Relaxed surfaces of VTcN4H4 (Pbcm)

Miller indices refer to the conventional cell with roughly a = 5.7 Å, b = 4.9 Å, c = 10.9 Å. A slab's termination, or an adsorbate's site, needn't be the most stable one. Unless it was free, the lattice is the bulk crystal's, which may come from another functional.

A (001) slab (16 H, 16 N, 4 Tc and 4 V atoms), relaxed in r2SCAN+rVV10:
40
Lattice="4.919 0 0 0 5.6794 0 0 0 24.3707" pbc="T T F"
H 4.491 0.732 7.291
H 2.065 2.147 7.268
H 4.525 3.533 7.268
H 2.032 4.947 7.291
N 4.524 0.682 8.303
N 2.022 2.092 8.281
N 4.482 3.588 8.281
N 2.064 4.997 8.303
V 1.229 0.703 9.457
Tc 3.684 2.132 9.46
Tc 1.224 3.548 9.46
V 3.689 4.976 9.457
N 4.525 0.68 10.614
N 2.021 2.089 10.639
N 4.481 3.591 10.639
N 2.066 5 10.614
H 4.495 0.715 11.627
H 2.036 4.964 11.627
H 2.062 2.128 11.652
H 4.521 3.551 11.652
H 2.883 0.715 12.744
H 0.398 2.128 12.719
H 2.857 3.551 12.719
H 0.424 4.964 12.744
N 0.438 2.089 13.732
N 2.898 3.591 13.732
N 2.853 0.68 13.756
N 0.394 5 13.756
V 1.23 0.703 14.914
Tc 3.695 2.132 14.911
Tc 1.235 3.548 14.911
V 3.69 4.976 14.914
N 2.855 0.682 16.067
N 0.437 2.092 16.09
N 2.897 3.588 16.09
N 0.395 4.997 16.067
H 2.887 0.732 17.08
H 0.394 2.147 17.103
H 2.854 3.533 17.103
H 0.428 4.947 17.08
